Relaxed structures: In3Pt on amorphous Al2O3

The learned potential PET-MAD made the oxide and the electrode by melting and quenching. DFT then relaxed the atoms toward forces of 0.1 eV/Å.

A periodic stack of oxide and electrode (Al58In39O87Pt13), relaxed in r2SCAN:
197
Lattice="10.5 0 0 0 10.5 0 0 0 28.0495" pbc="T T T"
O 6.324 3.968 0.164
O 9.099 4.908 0.266
Al 2.968 6.231 0.251
Al 0.394 0.866 0.408
Al 5.875 2.264 0.449
O 6.53 6.457 0.378
O 4.095 1.803 0.596
O 2.976 4.537 0.605
Al 3.646 0.056 0.773
O 1.813 10.232 0.802
Al 2.773 2.935 0.989
O 1.115 6.487 0.957
Al 7.516 5.162 1.139
Al 1.235 8.318 1.051
Al 5.747 7.978 1.157
O 9.869 8.654 1.257
Al 10.229 5.616 1.454
O 4.164 7.018 1.544
O 5.035 9.794 1.597
O 10.231 1.509 1.905
O 6.294 1.822 2.101
O 8.814 6.469 2.202
O 8.131 10.122 2.524
Al 6.379 0.08 2.65
O 0.309 4.479 2.647
O 6.702 8.005 2.625
O 2.348 2.649 2.708
O 2.019 8.233 2.689
Al 8.554 8.343 2.676
O 7.414 4.487 2.752
Al 0.568 2.757 2.891
Al 3.337 6.969 3.149
Al 9.273 0.787 3.376
Al 6.677 3.053 3.515
O 2.744 5.376 3.694
Al 8.154 5.87 3.832
O 7.878 1.787 4.016
O 4.943 3.347 4.094
Al 1.154 8.78 4.116
Al 3.112 3.537 4.176
O 10.271 9.879 4.178
O 5.919 9.974 4.226
O 10.386 1.977 4.276
Al 0.913 5.343 4.28
O 8.527 7.708 4.366
Al 6.11 8.043 4.376
O 4.27 7.754 4.503
O 6.494 6.24 4.617
O 9.586 5.248 4.726
O 1.031 7.127 4.832
O 1.473 3.808 5.103
O 2.275 9.684 5.126
O 7.116 3.698 5.351
O 3.458 2.177 5.637
Al 7.989 2.114 5.829
Al 0.424 2.551 5.84
Al 5.132 2.88 5.897
Al 3.46 8.563 5.896
Al 10.175 10.249 6.04
Al 6.013 10.292 5.973
Al 6.496 5.22 6.057
O 6.735 8.615 6.117
O 8.677 0.533 6.21
Al 2.799 0.626 6.193
Al 8.335 7.813 6.161
O 6.242 1.523 6.301
O 1.005 0.97 6.476
Al 9.415 4.974 6.49
O 4.301 10.028 6.486
O 9.422 3.182 6.567
O 9.986 8.528 6.601
O 7.978 6.056 6.738
Al 0.861 7.271 6.685
O 5.175 4.395 6.866
O 2.465 7.806 7.087
O 0.254 5.764 7.183
In 5.099 4.877 9.292
In 3.167 1.603 9.434
In 2.644 9.085 9.385
In 8.458 7.677 9.613
In 5.272 7.662 9.734
In 6.946 2.23 10.52
Pt 0.184 8.821 10.529
In 1.542 3.735 10.786
In 9.456 0.627 11.157
Pt 4.487 3.214 11.239
In 1.649 6.73 11.238
In 8.22 5.325 11.314
In 6.785 9.448 11.392
Pt 3.971 8.479 12.121
In 4.571 0.688 12.178
In 1.805 10.074 12.258
Pt 8.754 2.982 12.45
In 4.115 5.789 12.688
Pt 6.582 6.981 12.736
In 9.266 7.972 12.67
Pt 0.723 1.86 12.971
In 6.359 3.972 13.239
In 0.154 4.89 13.34
In 2.938 3.102 13.555
In 7.561 0.761 13.755
In 5.547 8.93 14.396
In 2.545 8.141 14.519
Pt 5.154 1.822 14.578
In 10.489 10.164 14.675
Pt 2.354 5.493 14.925
In 7.956 5.989 15.028
Pt 0.023 7.08 14.993
In 9.498 2.74 15.099
Pt 8.214 8.795 15.085
In 2.848 0.925 15.699
Pt 7.097 3.56 15.915
In 4.551 4.237 15.913
In 6.269 0.66 16.74
Pt 4.152 9.226 16.698
In 1.34 3.897 16.787
Pt 0.399 1.32 16.973
In 6.496 7.917 17.179
In 3.195 6.783 17.31
In 1.391 9.2 17.325
In 9.565 7.102 17.583
In 8.887 9.979 17.6
In 8.572 2.453 18.064
In 6.918 5.135 18.267
In 3.804 4.492 18.835
In 2.106 2.061 19.043
In 4.154 10.433 19.117
In 6.157 2.222 19.761
O 0.7 2.607 20.683
O 3.639 8.83 20.818
O 6.563 7.283 21.009
Al 6.13 5.325 21.296
Al 10.435 1.251 21.449
O 1.782 5.224 21.406
O 0.715 10.088 21.384
O 5.899 3.53 21.555
Al 4.97 7.897 21.565
O 9.706 7.521 21.728
O 4.535 6.09 21.833
Al 2.256 9.324 21.77
O 8.977 0.429 21.931
Al 0.66 6.476 21.943
Al 7.92 7.277 22.137
Al 0.803 3.682 22.151
Al 9.68 9.343 22.346
Al 3.314 4.917 22.507
O 1.802 7.737 22.533
O 6.747 1.048 22.792
O 7.353 5.731 22.815
O 5.353 9.094 22.844
O 10.114 2.383 22.907
O 2.375 3.363 22.896
Al 5.816 2.56 23.116
O 0.04 5.188 23.081
O 8.066 8.747 23.099
Al 8.42 1.689 23.309
O 2.633 10.243 23.271
O 4.614 3.909 23.714
Al 6.922 9.99 23.668
O 4.483 1.376 23.938
O 7.403 3.145 23.911
O 10.497 9.612 23.94
Al 4.343 10.018 23.983
O 3.08 5.812 24.121
Al 3.265 2.601 24.212
Al 2.39 7.38 24.16
Al 1.344 0.18 24.425
Al 7.39 4.834 24.352
O 8.268 0.581 24.788
Al 0.019 5.534 24.776
O 3.459 8.533 24.944
O 1.728 1.774 25.007
O 0.799 7.123 24.977
O 5.848 9.871 25.125
Al 4.22 4.956 25.223
O 8.835 5.284 25.33
Al 10.472 8.649 25.441
O 6.063 5.132 25.544
O 3.274 3.524 25.804
O 1.335 9.744 25.986
O 0.589 4.429 26.073
Al 1.66 3.024 26.296
Al 8.318 1.196 26.434
O 9.261 8.207 26.516
Al 2.862 9.021 26.513
O 9.069 2.671 26.62
Al 9.392 4.287 26.711
O 4.114 5.954 26.839
Al 5.913 10.074 26.842
O 6.632 1.177 27.249
O 4.148 10.009 27.19
Al 5.727 5.401 27.27
O 9.423 0.24 27.564
O 2.429 7.918 27.741
O 1.429 2.283 27.914
O 6.911 9.024 27.929
Al 8.773 9.084 27.895

A periodic stack of oxide and electrode (Al58In39O87Pt13), relaxed in r2SCAN:
197
Lattice="10.5 0 0 0 10.5 0 0 0 27.9381" pbc="T T T"
O 5.218 2.026 0.134
O 4.502 4.95 0.322
O 0.238 6.997 0.29
O 6.49 10.026 0.266
Al 6.35 8.331 0.475
O 1.084 1.184 0.643
O 7.268 3.938 0.566
Al 1.19 2.97 0.735
Al 5.615 3.649 0.766
O 8.033 7.794 0.899
Al 6.216 0.908 1.209
Al 2.956 4.858 1.217
O 10.177 3.387 1.333
O 0.951 9.187 1.322
O 4.962 7.972 1.431
Al 8.511 3.266 1.552
O 2.712 3.194 1.782
O 7.825 1.54 1.877
Al 0.818 7.495 2.043
Al 1.238 0.216 2.144
O 2.152 6.174 2.051
O 5.332 3.591 2.544
O 5.16 0.97 2.638
Al 8.112 7.493 2.734
O 6.648 6.406 2.788
O 9.748 6.776 2.797
O 2.754 0.605 2.906
Al 3.77 2.315 2.941
Al 5.091 7.288 2.99
Al 8.545 0.441 3.059
O 8.359 4.253 3.06
O 7.927 9.266 3.15
O 10.328 0.491 3.179
Al 6.613 4.668 3.249
Al 4.226 10.304 3.576
O 4.19 5.947 3.706
Al 9.684 5.283 3.818
O 1.541 7.828 3.808
Al 2.389 6.192 3.888
O 4.776 8.693 4.081
O 0.906 5.172 4.288
O 3.176 2.922 4.571
O 8.397 0.736 4.829
O 7.974 7.301 4.787
Al 10.324 0.448 5.016
O 6.455 4.701 4.991
Al 8.05 9.054 4.981
O 4.194 0.578 5.135
Al 0.818 8.46 5.324
O 9.76 9.242 5.264
O 0.187 2.139 5.421
O 9.142 5.028 5.513
O 1.45 10.14 5.544
Al 4.561 5.497 5.569
O 2.828 5.904 5.689
Al 1.796 2.792 5.812
Al 4.332 2.283 5.936
Al 7.363 6.052 5.891
Al 5.217 8.637 5.922
O 5.607 6.901 6.023
O 6.712 9.62 5.978
Al 1.145 5.63 6.101
Al 9.688 3.475 6.229
Al 2.964 0.048 6.314
O 6.004 1.928 6.344
Al 7.478 0.938 6.444
O 4.701 3.983 6.537
O 0.628 7.218 6.509
Al 6.588 3.632 6.61
O 8.221 2.712 6.716
O 2.815 1.763 6.845
O 0.873 4.033 6.767
O 3.835 9.153 6.881
O 7.14 5.143 7.425
In 8.831 9.866 8.561
In 0.321 7.296 8.889
In 3.338 9.45 9.212
In 6.124 5.542 9.371
In 2.655 5.554 9.839
In 7.093 1.839 9.897
Pt 0.802 9.608 10.125
In 4.24 1.812 10.288
Pt 4.507 7.382 10.435
In 7.387 8.07 10.454
In 9.728 1.208 10.611
In 0.18 3.711 11.447
Pt 5.949 3.774 11.377
In 8.311 5.384 11.719
In 1.804 1.166 11.777
Pt 2.928 3.697 11.766
In 5.192 9.57 11.771
In 2.344 8.325 11.979
Pt 7.763 10.421 12.079
In 9.819 8.682 12.282
In 4.634 5.823 12.639
In 5.944 1.63 13.12
In 1.528 5.377 13.451
Pt 3.453 0.071 13.558
In 9.264 1.49 13.76
Pt 9.565 4.17 14.016
In 6.848 4.378 14.081
In 3.29 2.752 14.307
Pt 0.941 7.853 14.28
In 7.122 8.929 14.289
In 3.603 8.103 14.787
In 1.143 0.15 15.038
In 8.953 6.579 14.995
Pt 5.872 6.734 15.025
Pt 9.452 9.229 15.638
Pt 5.645 2.507 15.735
In 0.928 3.3 15.809
In 4.114 0.342 16.234
In 4.31 4.92 16.187
In 8.179 3.096 16.483
In 7.187 0.317 16.573
In 1.724 6.304 16.565
Pt 9.829 5.074 17.234
In 5.317 8.31 17.288
In 7.163 5.936 17.447
Pt 1.765 1.21 17.526
In 9.778 0.327 17.925
In 2.216 9.043 17.937
In 9.832 7.656 17.973
In 3.913 2.72 18.135
In 0.314 3.156 18.825
In 7.505 9.214 19.049
O 3.829 7.425 20.798
O 5.901 9.896 20.894
O 9.587 2.737 21.04
O 2.33 4.69 21.127
Al 2.706 6.313 21.434
O 1.01 7.161 21.491
Al 4.624 8.809 21.465
O 6.692 2.423 21.552
O 1.505 1.897 21.7
Al 8.213 3.479 21.688
O 8.334 5.332 21.721
O 3.055 9.772 21.66
Al 6.791 0.6 21.791
Al 1.511 8.864 21.907
O 0.29 10.124 21.893
Al 10.287 1.446 22.019
Al 9.703 6.562 21.968
O 3.888 2.293 22.099
Al 2.377 3.357 22.134
O 8.504 0.52 22.187
O 8.804 7.986 22.216
Al 2.808 0.866 22.305
O 5.518 4.869 22.441
Al 5.357 3.152 22.485
Al 9.287 9.534 22.68
Al 7.072 5.318 23.061
O 5.105 8.343 23.136
O 3 6.384 23.287
O 6.053 0.397 23.409
O 7.906 3.683 23.508
O 10.301 6.028 23.57
O 1.432 8.51 23.676
O 10.389 2.117 23.778
O 2.238 0.574 23.973
O 2.353 3.485 23.961
Al 1.414 6.78 23.973
Al 4.576 6.844 24.084
O 5.299 2.948 24.34
O 6.549 6.432 24.318
O 9.713 9.769 24.398
Al 5.473 9.495 24.53
Al 9.007 2.804 24.651
Al 6.229 1.51 24.77
Al 1.539 2.019 24.826
Al 1.01 9.897 24.759
Al 3.796 3.704 25.032
O 7.951 1.422 25.32
Al 9.887 5.656 25.289
O 7.16 9.086 25.287
O 4.29 5.399 25.436
O 4.313 8.268 25.403
O 1.062 6.188 25.625
Al 7.206 7.345 25.643
O 5.171 0.453 25.677
O 9.561 4.045 25.7
Al 8.572 10.199 25.673
O 0.718 0.881 25.956
O 3.126 2.432 26.111
O 8.86 6.93 26.123
O 1.449 8.994 26.267
Al 3.141 8.725 26.698
Al 4.108 1.14 26.912
Al 4.586 6.213 27.006
O 6.111 7.13 27.031
O 9.489 9.614 27.134
Al 1.484 6.2 27.3
O 3.055 7.052 27.376
Al 0.806 10.292 27.426
O 3.278 10.252 27.51
Al 9.337 7.881 27.645
O 1.77 4.537 27.842

A periodic stack of oxide and electrode (Al58In39O87Pt13), relaxed in r2SCAN:
197
Lattice="10.5 0 0 0 10.5 0 0 0 28.6567" pbc="T T T"
O 4.43 2.565 0.011
Al 3.613 0.968 0.12
O 5.546 7.243 0.229
Al 9.245 4.973 0.267
O 8.652 3.235 0.445
O 4.832 10.051 0.39
Al 6.069 2.919 0.536
Al 2.125 5.282 0.462
Al 4.072 8.333 0.581
O 1.077 9.286 0.614
Al 9.687 9.275 0.561
O 6.924 1.386 0.77
Al 6.54 10.15 0.808
O 9.714 0.509 0.913
O 0.408 4.872 0.87
O 8.124 6.057 0.88
O 2.696 6.845 1.062
Al 1.107 0.539 1.365
Al 6.517 6.155 1.359
Al 8.63 1.763 1.516
O 5.675 4.499 1.459
O 3.022 0.997 1.931
O 2.56 4.258 1.928
O 9.422 8.396 2.047
O 0.479 2.149 2.327
Al 0.827 3.88 2.384
O 3.935 8.631 2.367
Al 4.204 4.455 2.515
O 6.718 9.423 2.47
Al 2.939 7.229 2.769
O 6.828 6.829 3.015
O 7.966 1.842 3.098
Al 7.968 8.236 3.061
O 0.826 10.236 3.12
O 4.203 6.049 3.249
Al 0.15 8.618 3.332
Al 3.673 1.609 3.429
Al 5.169 9.358 3.46
O 4.543 3.195 3.679
O 1.485 7.476 3.733
O 5.102 0.603 3.809
Al 0.718 1.314 3.907
O 0.085 4.315 3.852
Al 6.861 1.158 4.239
Al 5.564 6.634 4.286
O 9.209 8.222 4.388
O 2.261 2.1 4.465
O 5.177 8.22 4.733
O 7.538 10.332 5.1
O 5.928 5.197 5.233
O 10.244 1.011 5.288
Al 5.241 3.551 5.347
O 2.336 5.292 5.347
O 6.53 2.372 5.516
Al 10.175 4.566 5.509
Al 1.539 6.817 5.506
Al 2.357 3.585 5.671
O 10.367 6.293 5.928
Al 8.896 0.086 6.074
O 8.57 4.162 6.125
Al 9.172 7.624 6.072
O 3.91 3.317 6.432
O 0.74 3.373 6.444
O 1.72 8.245 6.437
Al 7.234 5.319 6.492
O 7.682 6.938 6.52
Al 0.152 1.77 6.898
Al 7.602 2.784 6.903
O 9.634 9.164 6.855
O 8.854 1.564 7.209
Al 0.882 9.337 7.483
O 1.103 0.555 7.606
O 6.549 4.089 7.568
In 4.508 4.064 8.579
In 3.531 9.757 9.397
In 6.273 1.258 9.477
In 0.603 8.335 10.107
In 6.293 8.783 10.484
In 4.283 6.397 10.633
In 0.482 2.787 10.679
In 9.362 0.169 10.877
In 3.462 2.515 10.964
In 9.313 6.307 11.069
In 6.306 3.96 11.257
Pt 2.816 8.379 11.752
Pt 6.764 6.536 11.939
In 1.668 0.407 12.15
Pt 6.87 0.482 12.149
In 8.527 2.491 12.558
In 1.721 6.156 12.722
Pt 10.267 4.459 12.784
In 4.482 10.15 12.781
Pt 4.011 4.601 12.864
Pt 0.262 8.702 13.018
In 8.079 8.706 13.12
In 5.202 2.328 13.672
In 4.849 7.085 13.741
In 1.874 3.274 14.028
In 8.021 5.363 13.974
Pt 2.869 0.915 14.721
In 2.484 8.675 14.746
In 0.198 0.297 14.944
In 7.548 0.884 15.076
Pt 9.651 2.751 15.065
In 10.131 7.822 15.557
In 4.296 4.75 15.669
In 6.999 8.39 15.817
In 0.33 4.946 16.112
Pt 5.41 2.275 16.317
Pt 4.479 7.513 16.449
Pt 8.301 6.079 16.452
In 4.45 10.205 16.491
In 7.651 3.594 16.746
Pt 9.082 9.913 17.041
In 2.72 2.321 17.222
In 2.078 6.98 17.386
In 10.233 1.838 17.68
In 5.972 5.868 17.997
In 7.303 0.962 18.334
In 8.306 7.712 18.625
Pt 4.711 0.897 18.904
In 5.482 8.785 18.901
In 0.395 8.905 18.858
In 5.031 3.458 19.354
In 2.434 0.084 19.725
O 9.009 5.421 20.437
O 0.158 2.589 21.303
Al 9.79 4.151 21.299
Al 9.783 6.68 21.34
O 0.375 8.018 21.253
O 8.932 0.154 21.537
O 2.281 0.888 21.892
O 0.434 5.303 22.034
O 2.911 3.939 22.125
O 6.244 5.46 22.066
Al 9.311 1.689 22.164
Al 1.767 2.546 22.151
O 8.413 3.31 22.203
Al 4.594 4.658 22.235
O 8.44 7.58 22.304
Al 8.847 9.335 22.637
O 3.701 6.147 22.804
Al 1.139 8.316 22.761
O 2.793 8.906 22.768
Al 7.133 4.208 23.005
Al 2.018 5.353 22.998
Al 6.987 6.801 22.989
Al 3.207 0.134 23.185
O 5.59 3.416 23.39
Al 3.961 7.744 23.621
O 5.777 7.924 23.573
O 10.415 9.285 23.625
O 1.151 3.048 23.722
O 1.319 6.874 23.755
O 9.417 1.551 23.933
O 7.654 9.826 23.855
O 3.457 1.709 24.006
O 7.62 5.52 24.174
O 4.324 9.839 24.37
Al 5.071 2.19 24.63
Al 6.071 9.52 24.585
Al 8.174 0.797 25.047
O 6.353 1.036 25.034
Al 10.265 2.839 24.968
Al 2.496 3.043 24.98
O 2.325 4.949 24.979
O 10.066 4.679 25.066
Al 0.711 6.066 25.254
O 3.498 7.607 25.323
O 9.789 7.234 25.362
Al 10.233 8.981 25.354
Al 8.649 5.845 25.661
O 4.146 3.141 25.813
O 1.211 2.174 25.962
O 8.83 9.86 26.033
O 8.752 2.263 26.099
Al 3.884 9.227 26.21
Al 3.14 6.082 26.3
O 5.678 8.821 26.299
O 1.143 9.598 26.285
O 4.923 5.733 26.588
O 7.532 7.059 26.573
O 3.481 0.379 26.833
Al 1.745 0.74 26.821
O 1.463 6.67 26.818
Al 5.847 7.15 27.042
Al 8.337 8.525 27.138
O 8.854 4.877 27.194
Al 8.131 3.283 27.337
Al 4.594 3.964 27.29
O 6.408 3.567 27.562
O 3.025 4.784 27.728
Al 1.323 8.319 27.719
O 3.195 8.399 27.707
O 9.949 8.202 27.798
O 1.798 1.195 28.495
O 7.809 9.301 28.611
